Relaxed structures from a DFT study of gaseous GeHI3; name: triiodogermane

They can include metastable forms and fragments. An ion may have rearranged or come apart. Learned potentials proposed many of the starting structures.

The neutral form of GeHI3 (1 Ge, 1 H and 3 I atoms, singlet), relaxed in ωB97X-D3(BJ):
5
pbc="F F F"
Ge 0.045 -0.187 0.013
H 0.411 -1.666 0.095
I 0.145 0.558 -2.339
I 1.643 1.136 1.355
I -2.244 0.159 0.876

The cation of GeHI3 (1 Ge, 1 H and 3 I atoms, charge +1, doublet), relaxed in ωB97X-D3(BJ):
5
pbc="F F F"
Ge 0.265 -0.283 0.118
H 0.482 -1.775 -0.064
I -0.429 0.806 -2.044
I 1.836 1.001 1.419
I -2.154 0.252 0.571

The anion of GeHI3 (1 Ge, 1 H and 3 I atoms, charge -1, doublet), relaxed in ωB97X-D3(BJ):
5
pbc="F F F"
Ge -0.025 0.103 -0.009
H 0.332 -1.408 0.089
I 0.196 0.335 -2.66
I 1.962 1.024 1.515
I -2.464 -0.053 1.065
